Relaxed structures from a DFT study of the reaction Si3H8(g) + H* → SiH3* + Si2H6(g) (exchange with a surface group; the molecule's Si atom gives one of its own H atoms to the leaving group, and takes the surface's) at a surface Si atom on H-covered Si(001)-2×1, with one Ge atom just under the site

They can include metastable forms and reference structures, such as a clean host or a free molecule. Learned potentials proposed many of the starting structures, and made any amorphous part.

A slab (GeH56Si114), relaxed in r2SCAN+rVV10 with the first 64 atoms held:
171
Lattice="15.3748 0 0 0 15.3748 0 0 0 27.5" pbc="T T F"
H 1.922 0.789 6
H 5.766 0.789 6
H 9.609 0.789 6
H 13.453 0.789 6
H 1.922 3.055 6
H 5.766 3.055 6
H 9.609 3.055 6
H 13.453 3.055 6
H 1.922 4.633 6
H 5.766 4.633 6
H 9.609 4.633 6
H 13.453 4.633 6
H 1.922 6.899 6
H 5.766 6.899 6
H 9.609 6.899 6
H 13.453 6.899 6
H 1.922 8.476 6
H 5.766 8.476 6
H 9.609 8.476 6
H 13.453 8.476 6
H 1.922 10.742 6
H 5.766 10.742 6
H 9.609 10.742 6
H 13.453 10.742 6
H 1.922 12.32 6
H 5.766 12.32 6
H 9.609 12.32 6
H 13.453 12.32 6
H 1.922 14.586 6
H 5.766 14.586 6
H 9.609 14.586 6
H 13.453 14.586 6
Si 1.922 1.922 6.968
Si 5.766 1.922 6.968
Si 9.609 1.922 6.968
Si 13.453 1.922 6.968
Si 1.922 5.766 6.968
Si 5.766 5.766 6.968
Si 9.609 5.766 6.968
Si 13.453 5.766 6.968
Si 1.922 9.609 6.968
Si 5.766 9.609 6.968
Si 9.609 9.609 6.968
Si 13.453 9.609 6.968
Si 1.922 13.453 6.968
Si 5.766 13.453 6.968
Si 9.609 13.453 6.968
Si 13.453 13.453 6.968
Si 0 1.922 8.327
Si 3.844 1.922 8.327
Si 7.687 1.922 8.327
Si 11.531 1.922 8.327
Si 0 5.766 8.327
Si 3.844 5.766 8.327
Si 7.687 5.766 8.327
Si 11.531 5.766 8.327
Si 0 9.609 8.327
Si 3.844 9.609 8.327
Si 7.687 9.609 8.327
Si 11.531 9.609 8.327
Si 0 13.453 8.327
Si 3.844 13.453 8.327
Si 7.687 13.453 8.327
Si 11.531 13.453 8.327
Si 3.879 0 9.685
Si 7.654 0 9.685
Si 11.564 0.001 9.681
Si 15.345 0 9.682
Si 3.874 3.842 9.683
Si 7.654 3.844 9.686
Si 11.564 3.843 9.683
Si 15.341 3.843 9.684
Si 3.876 7.689 9.684
Si 7.653 7.687 9.686
Si 11.562 7.687 9.682
Si 15.342 7.687 9.682
Si 3.878 11.531 9.686
Si 7.654 11.531 9.686
Si 11.563 11.53 9.683
Si 15.344 11.531 9.683
Si 1.924 0 10.958
Si 9.611 0.003 10.955
Si 1.92 3.842 10.958
Si 9.611 3.843 10.959
Si 1.921 7.687 10.958
Si 9.61 7.688 10.959
Si 1.924 11.53 10.961
Si 9.61 11.53 10.96
Si 13.455 0.003 11.117
Si 5.761 3.841 11.125
Si 13.452 3.844 11.125
Si 5.762 7.693 11.129
Si 13.452 7.683 11.12
Si 5.766 11.53 11.132
Si 13.454 11.531 11.121
Si 5.766 15.373 11.132
Si 1.923 1.921 12.275
Si 9.612 1.922 12.276
Si 1.913 5.765 12.272
Si 9.623 5.765 12.27
Si 1.924 9.607 12.276
Si 9.611 9.608 12.279
Si 1.925 13.454 12.276
Si 9.613 13.456 12.27
Si 5.767 1.922 12.534
Si 13.455 1.921 12.523
Si 5.734 5.766 12.516
Si 13.451 5.765 12.528
Si 5.766 9.611 12.542
Si 13.454 9.605 12.515
Si 5.765 13.45 12.536
Si 13.456 13.458 12.514
Si 0.109 1.921 13.766
Si 3.733 1.921 13.772
Si 7.801 1.914 13.773
Si 11.428 1.92 13.765
Si 0.104 5.764 13.768
Si 3.719 5.765 13.769
Ge 7.779 5.763 13.791
Si 11.423 5.765 13.771
Si 0.102 9.603 13.758
Si 3.73 9.607 13.78
Si 7.802 9.616 13.782
Si 11.434 9.605 13.761
Si 0.104 13.458 13.758
Si 3.732 13.453 13.78
Si 7.803 13.458 13.766
Si 11.432 13.46 13.756
Si 0.713 -0.001 14.986
Si 3.121 0.001 14.995
Si 10.822 -0.001 14.986
Si 0.712 3.842 14.987
Si 3.12 3.842 14.989
Si 8.423 3.811 15.016
Si 10.828 3.838 14.992
Si 0.708 7.687 14.987
Si 3.116 7.684 14.994
Si 8.426 7.714 15.015
Si 10.83 7.692 14.995
Si 0.688 11.53 14.973
Si 3.089 11.53 14.98
Si 8.447 11.543 14.965
Si 10.846 11.534 14.972
Si 8.414 15.371 14.991
H 5.814 9.77 16.335
H 3.652 0.007 16.39
H 7.881 -0.002 16.386
H 0.174 3.84 16.379
H 3.655 3.847 16.383
H 7.894 3.806 16.412
H 11.377 3.838 16.38
H 0.167 7.689 16.378
H 3.648 7.675 16.389
H 7.889 7.695 16.407
H 11.378 7.694 16.383
H 0.158 11.53 16.369
H 3.567 11.525 16.396
H 11.371 11.537 16.37
H 7.961 11.561 16.376
H 5.761 13.177 16.351
H 0.172 15.372 16.378
H 11.361 15.37 16.378
Si 5.857 10.284 17.734
Si 5.816 12.636 17.736
H 8.992 9.779 18.072
H 4.644 9.77 18.432
H 7.039 13.173 18.391
H 4.628 13.134 18.478
Si 7.757 9.478 18.841
H 7.681 8.011 19.058
H 7.857 10.144 20.167

A slab (GeH56Si114), relaxed in r2SCAN+rVV10 with the first 64 atoms held:
171
Lattice="15.3748 0 0 0 15.3748 0 0 0 27.5" pbc="T T F"
H 1.922 0.789 6
H 5.766 0.789 6
H 9.609 0.789 6
H 13.453 0.789 6
H 1.922 3.055 6
H 5.766 3.055 6
H 9.609 3.055 6
H 13.453 3.055 6
H 1.922 4.633 6
H 5.766 4.633 6
H 9.609 4.633 6
H 13.453 4.633 6
H 1.922 6.899 6
H 5.766 6.899 6
H 9.609 6.899 6
H 13.453 6.899 6
H 1.922 8.476 6
H 5.766 8.476 6
H 9.609 8.476 6
H 13.453 8.476 6
H 1.922 10.742 6
H 5.766 10.742 6
H 9.609 10.742 6
H 13.453 10.742 6
H 1.922 12.32 6
H 5.766 12.32 6
H 9.609 12.32 6
H 13.453 12.32 6
H 1.922 14.586 6
H 5.766 14.586 6
H 9.609 14.586 6
H 13.453 14.586 6
Si 1.922 1.922 6.968
Si 5.766 1.922 6.968
Si 9.609 1.922 6.968
Si 13.453 1.922 6.968
Si 1.922 5.766 6.968
Si 5.766 5.766 6.968
Si 9.609 5.766 6.968
Si 13.453 5.766 6.968
Si 1.922 9.609 6.968
Si 5.766 9.609 6.968
Si 9.609 9.609 6.968
Si 13.453 9.609 6.968
Si 1.922 13.453 6.968
Si 5.766 13.453 6.968
Si 9.609 13.453 6.968
Si 13.453 13.453 6.968
Si 0 1.922 8.327
Si 3.844 1.922 8.327
Si 7.687 1.922 8.327
Si 11.531 1.922 8.327
Si 0 5.766 8.327
Si 3.844 5.766 8.327
Si 7.687 5.766 8.327
Si 11.531 5.766 8.327
Si 0 9.609 8.327
Si 3.844 9.609 8.327
Si 7.687 9.609 8.327
Si 11.531 9.609 8.327
Si 0 13.453 8.327
Si 3.844 13.453 8.327
Si 7.687 13.453 8.327
Si 11.531 13.453 8.327
Si 3.879 0 9.685
Si 7.654 0 9.685
Si 11.564 0.001 9.681
Si 15.345 0 9.682
Si 3.874 3.842 9.683
Si 7.654 3.844 9.686
Si 11.564 3.843 9.683
Si 15.341 3.844 9.684
Si 3.875 7.689 9.684
Si 7.653 7.687 9.687
Si 11.562 7.688 9.682
Si 15.342 7.687 9.682
Si 3.878 11.531 9.686
Si 7.654 11.531 9.686
Si 11.563 11.531 9.684
Si 15.344 11.531 9.684
Si 1.924 0 10.958
Si 9.611 0.002 10.956
Si 1.92 3.843 10.958
Si 9.611 3.843 10.958
Si 1.921 7.687 10.958
Si 9.609 7.688 10.96
Si 1.924 11.531 10.961
Si 9.609 11.53 10.961
Si 5.766 -0.001 11.132
Si 13.454 0.003 11.117
Si 5.761 3.84 11.125
Si 13.452 3.844 11.125
Si 5.762 7.693 11.129
Si 13.451 7.683 11.12
Si 5.766 11.53 11.132
Si 13.454 11.531 11.121
Si 1.923 1.922 12.274
Si 9.612 1.922 12.275
Si 1.913 5.766 12.273
Si 9.624 5.765 12.27
Si 1.924 9.608 12.276
Si 9.61 9.608 12.28
Si 1.925 13.454 12.275
Si 9.612 13.456 12.271
Si 5.766 1.922 12.534
Si 13.455 1.921 12.523
Si 5.734 5.766 12.516
Si 13.451 5.765 12.528
Si 5.765 9.612 12.542
Si 13.454 9.605 12.515
Si 5.764 13.451 12.537
Si 13.455 13.459 12.514
Si 0.109 1.921 13.765
Si 3.733 1.921 13.771
Si 7.802 1.914 13.773
Si 11.428 1.92 13.765
Si 0.104 5.765 13.768
Si 3.719 5.766 13.77
Ge 7.779 5.764 13.791
Si 11.424 5.766 13.773
Si 0.103 9.603 13.758
Si 3.73 9.608 13.78
Si 7.801 9.616 13.783
Si 11.433 9.605 13.762
Si 0.103 13.459 13.757
Si 3.732 13.453 13.78
Si 7.802 13.458 13.768
Si 11.431 13.459 13.757
Si 0.712 0 14.986
Si 3.121 0.002 14.994
Si 10.822 -0.001 14.986
Si 0.712 3.842 14.987
Si 3.12 3.843 14.989
Si 8.422 3.811 15.016
Si 10.827 3.837 14.992
Si 0.71 7.688 14.988
Si 3.118 7.686 14.996
Si 8.425 7.714 15.016
Si 10.829 7.693 14.996
Si 0.687 11.532 14.971
Si 3.088 11.53 14.98
Si 8.446 11.543 14.968
Si 10.845 11.534 14.974
Si 8.414 15.371 14.992
H 5.788 13.163 16.344
H 0.17 -0.001 16.377
H 3.653 0.007 16.39
H 7.881 -0.001 16.386
H 0.173 3.84 16.38
H 3.655 3.847 16.383
H 7.893 3.803 16.411
H 11.376 3.836 16.381
H 0.168 7.69 16.379
H 3.653 7.679 16.39
H 7.888 7.692 16.408
H 11.375 7.695 16.386
H 5.82 9.753 16.352
H 0.152 11.534 16.365
H 3.566 11.523 16.395
H 11.368 11.536 16.373
H 7.959 11.562 16.379
H 11.363 15.373 16.377
Si 5.871 10.281 17.746
Si 5.802 12.632 17.733
H 9.01 9.755 18.051
H 4.586 13.122 18.432
H 6.996 13.187 18.424
H 4.67 9.761 18.458
Si 7.781 9.487 18.843
H 7.685 8.025 19.086
H 7.907 10.175 20.155

A slab (GeH56Si114), relaxed in r2SCAN+rVV10 with the first 64 atoms held:
171
Lattice="15.3748 0 0 0 15.3748 0 0 0 27.5" pbc="T T F"
H 1.922 0.789 6
H 5.766 0.789 6
H 9.609 0.789 6
H 13.453 0.789 6
H 1.922 3.055 6
H 5.766 3.055 6
H 9.609 3.055 6
H 13.453 3.055 6
H 1.922 4.633 6
H 5.766 4.633 6
H 9.609 4.633 6
H 13.453 4.633 6
H 1.922 6.899 6
H 5.766 6.899 6
H 9.609 6.899 6
H 13.453 6.899 6
H 1.922 8.476 6
H 5.766 8.476 6
H 9.609 8.476 6
H 13.453 8.476 6
H 1.922 10.742 6
H 5.766 10.742 6
H 9.609 10.742 6
H 13.453 10.742 6
H 1.922 12.32 6
H 5.766 12.32 6
H 9.609 12.32 6
H 13.453 12.32 6
H 1.922 14.586 6
H 5.766 14.586 6
H 9.609 14.586 6
H 13.453 14.586 6
Si 1.922 1.922 6.968
Si 5.766 1.922 6.968
Si 9.609 1.922 6.968
Si 13.453 1.922 6.968
Si 1.922 5.766 6.968
Si 5.766 5.766 6.968
Si 9.609 5.766 6.968
Si 13.453 5.766 6.968
Si 1.922 9.609 6.968
Si 5.766 9.609 6.968
Si 9.609 9.609 6.968
Si 13.453 9.609 6.968
Si 1.922 13.453 6.968
Si 5.766 13.453 6.968
Si 9.609 13.453 6.968
Si 13.453 13.453 6.968
Si 0 1.922 8.327
Si 3.844 1.922 8.327
Si 7.687 1.922 8.327
Si 11.531 1.922 8.327
Si 0 5.766 8.327
Si 3.844 5.766 8.327
Si 7.687 5.766 8.327
Si 11.531 5.766 8.327
Si 0 9.609 8.327
Si 3.844 9.609 8.327
Si 7.687 9.609 8.327
Si 11.531 9.609 8.327
Si 0 13.453 8.327
Si 3.844 13.453 8.327
Si 7.687 13.453 8.327
Si 11.531 13.453 8.327
Si 3.877 0.001 9.684
Si 7.655 0.001 9.684
Si 11.566 0.001 9.682
Si 15.344 0 9.684
Si 3.873 3.842 9.681
Si 7.654 3.844 9.684
Si 11.567 3.842 9.681
Si 15.341 3.843 9.684
Si 3.874 7.689 9.683
Si 7.655 7.687 9.686
Si 11.563 7.689 9.685
Si 15.34 7.688 9.685
Si 3.877 11.53 9.685
Si 7.655 11.53 9.685
Si 11.564 11.53 9.684
Si 15.343 11.531 9.684
Si 1.923 0 10.959
Si 9.612 0.003 10.955
Si 1.92 3.843 10.958
Si 9.613 3.839 10.953
Si 1.92 7.689 10.959
Si 9.609 7.691 10.963
Si 1.923 11.53 10.96
Si 9.61 11.529 10.96
Si 5.766 0.002 11.126
Si 13.455 0 11.124
Si 5.76 3.839 11.121
Si 13.453 3.843 11.126
Si 5.762 7.692 11.125
Si 13.451 7.688 11.128
Si 5.766 11.529 11.128
Si 13.454 11.531 11.125
Si 1.923 1.922 12.274
Si 9.612 1.922 12.276
Si 1.913 5.766 12.273
Si 9.628 5.76 12.261
Si 1.923 9.609 12.278
Si 9.607 9.612 12.287
Si 1.924 13.453 12.275
Si 9.614 13.455 12.266
Si 5.767 1.923 12.531
Si 13.455 1.92 12.526
Si 5.731 5.763 12.508
Si 13.452 5.764 12.529
Si 5.765 9.61 12.536
Si 13.453 9.611 12.529
Si 5.765 13.454 12.525
Si 13.456 13.453 12.526
Si 0.11 1.921 13.767
Si 3.734 1.922 13.769
Si 7.8 1.915 13.771
Si 11.426 1.921 13.768
Si 0.105 5.765 13.769
Si 3.721 5.766 13.769
Ge 7.779 5.751 13.771
Si 11.424 5.762 13.77
Si 0.109 9.611 13.769
Si 3.734 9.609 13.776
Si 7.793 9.623 13.787
Si 11.425 9.614 13.776
Si 0.111 13.453 13.768
Si 3.736 13.453 13.77
Si 7.8 13.457 13.753
Si 11.425 13.454 13.763
Si 0.718 0 14.987
Si 3.127 0 14.988
Si 0.714 3.843 14.988
Si 3.122 3.843 14.989
Si 8.42 3.812 15.015
Si 10.824 3.838 14.996
Si 0.712 7.688 14.989
Si 3.12 7.687 14.992
Si 8.421 7.701 14.984
Si 10.825 7.686 14.991
Si 0.718 11.532 14.989
Si 3.126 11.532 14.993
Si 10.816 11.54 14.992
Si 8.408 11.554 14.99
Si 8.408 15.368 14.983
Si 10.816 15.373 14.985
H 0.182 -0.001 16.381
H 3.662 0.001 16.382
H 0.177 3.841 16.381
H 3.659 3.847 16.382
H 7.882 3.812 16.407
H 11.373 3.841 16.385
H 7.872 7.642 16.369
H 0.174 7.687 16.381
H 3.652 7.681 16.387
H 11.366 7.68 16.383
H 0.18 11.533 16.382
H 3.66 11.534 16.387
H 7.864 11.605 16.378
H 11.355 11.551 16.384
H 7.87 15.362 16.376
H 11.351 15.37 16.379
H 6.063 9.643 16.888
H 9.452 9.671 17.336
H 9.367 6.078 17.963
Si 6.439 9.08 18.212
H 5.962 7.674 18.267
Si 8.765 9.153 18.551
Si 9.617 7.038 19.07
H 11.081 7.099 19.321
H 5.733 9.851 19.269
H 9.085 10.088 19.666
H 8.947 6.525 20.294

A slab (GeH50Si112), relaxed in r2SCAN+rVV10 with the first 64 atoms held:
163
Lattice="15.3748 0 0 0 15.3748 0 0 0 27.5" pbc="T T F"
H 1.922 0.789 6
H 5.766 0.789 6
H 9.609 0.789 6
H 13.453 0.789 6
H 1.922 3.055 6
H 5.766 3.055 6
H 9.609 3.055 6
H 13.453 3.055 6
H 1.922 4.633 6
H 5.766 4.633 6
H 9.609 4.633 6
H 13.453 4.633 6
H 1.922 6.899 6
H 5.766 6.899 6
H 9.609 6.899 6
H 13.453 6.899 6
H 1.922 8.476 6
H 5.766 8.476 6
H 9.609 8.476 6
H 13.453 8.476 6
H 1.922 10.742 6
H 5.766 10.742 6
H 9.609 10.742 6
H 13.453 10.742 6
H 1.922 12.32 6
H 5.766 12.32 6
H 9.609 12.32 6
H 13.453 12.32 6
H 1.922 14.586 6
H 5.766 14.586 6
H 9.609 14.586 6
H 13.453 14.586 6
Si 1.922 1.922 6.968
Si 5.766 1.922 6.968
Si 9.609 1.922 6.968
Si 13.453 1.922 6.968
Si 1.922 5.766 6.968
Si 5.766 5.766 6.968
Si 9.609 5.766 6.968
Si 13.453 5.766 6.968
Si 1.922 9.609 6.968
Si 5.766 9.609 6.968
Si 9.609 9.609 6.968
Si 13.453 9.609 6.968
Si 1.922 13.453 6.968
Si 5.766 13.453 6.968
Si 9.609 13.453 6.968
Si 13.453 13.453 6.968
Si 0 1.922 8.327
Si 3.844 1.922 8.327
Si 7.687 1.922 8.327
Si 11.531 1.922 8.327
Si 0 5.766 8.327
Si 3.844 5.766 8.327
Si 7.687 5.766 8.327
Si 11.531 5.766 8.327
Si 0 9.609 8.327
Si 3.844 9.609 8.327
Si 7.687 9.609 8.327
Si 11.531 9.609 8.327
Si 0 13.453 8.327
Si 3.844 13.453 8.327
Si 7.687 13.453 8.327
Si 11.531 13.453 8.327
Si 3.878 0 9.684
Si 7.655 0 9.685
Si 11.564 0 9.684
Si 15.343 0 9.684
Si 3.875 3.843 9.683
Si 7.654 3.844 9.686
Si 11.564 3.842 9.682
Si 15.341 3.843 9.684
Si 3.874 7.688 9.683
Si 7.654 7.687 9.686
Si 11.563 7.688 9.684
Si 15.34 7.688 9.684
Si 3.878 11.53 9.685
Si 7.655 11.531 9.685
Si 11.565 11.531 9.683
Si 15.344 11.531 9.683
Si 1.923 0 10.958
Si 9.61 0.001 10.959
Si 1.92 3.843 10.958
Si 9.611 3.841 10.957
Si 1.92 7.688 10.958
Si 9.61 7.687 10.96
Si 1.923 11.531 10.958
Si 9.611 11.531 10.957
Si 5.766 0.001 11.127
Si 13.454 -0.001 11.124
Si 5.762 3.842 11.125
Si 13.452 3.843 11.125
Si 5.761 7.69 11.124
Si 13.451 7.687 11.126
Si 5.767 11.529 11.129
Si 13.454 11.533 11.123
Si 1.922 1.922 12.274
Si 9.612 1.922 12.276
Si 1.913 5.766 12.273
Si 9.624 5.763 12.268
Si 1.923 9.609 12.275
Si 9.612 9.611 12.275
Si 1.923 13.453 12.274
Si 9.611 13.453 12.273
Si 5.766 1.923 12.531
Si 13.454 1.92 12.525
Si 5.735 5.767 12.517
Si 13.45 5.764 12.528
Si 5.766 9.607 12.534
Si 13.454 9.612 12.523
Si 5.766 13.453 12.528
Si 13.454 13.453 12.526
Si 0.109 1.921 13.767
Si 3.734 1.922 13.769
Si 7.8 1.915 13.771
Si 11.426 1.92 13.768
Si 0.103 5.764 13.767
Si 3.72 5.767 13.77
Ge 7.782 5.765 13.791
Si 11.422 5.763 13.77
Si 0.107 9.612 13.765
Si 3.733 9.608 13.772
Si 7.802 9.615 13.77
Si 11.426 9.614 13.765
Si 0.11 13.453 13.767
Si 3.735 13.453 13.769
Si 7.798 13.453 13.765
Si 11.423 13.452 13.766
Si 0.717 0 14.987
Si 3.126 0 14.988
Si 0.713 3.843 14.988
Si 3.121 3.843 14.989
Si 8.419 3.811 15.017
Si 10.824 3.838 14.995
Si 0.707 7.688 14.984
Si 3.113 7.688 14.99
Si 8.42 7.721 15.025
Si 10.825 7.693 14.985
Si 0.717 11.531 14.987
Si 3.125 11.531 14.989
Si 8.406 11.537 14.987
Si 10.815 11.533 14.989
Si 8.408 15.369 14.987
Si 10.816 15.373 14.987
H 0.182 -0.001 16.381
H 3.66 0 16.382
H 0.176 3.842 16.381
H 3.657 3.847 16.383
H 7.889 3.798 16.412
H 11.374 3.839 16.383
H 0.17 7.689 16.378
H 3.635 7.685 16.388
H 11.372 7.692 16.376
H 0.181 11.531 16.381
H 3.66 11.532 16.383
H 7.869 11.54 16.38
H 11.352 11.533 16.382
H 7.872 15.369 16.38
H 11.352 15.372 16.381
H 6.127 7.658 17.21
Si 7.613 7.682 17.215
H 8.108 6.46 17.902
H 8.07 8.875 17.974
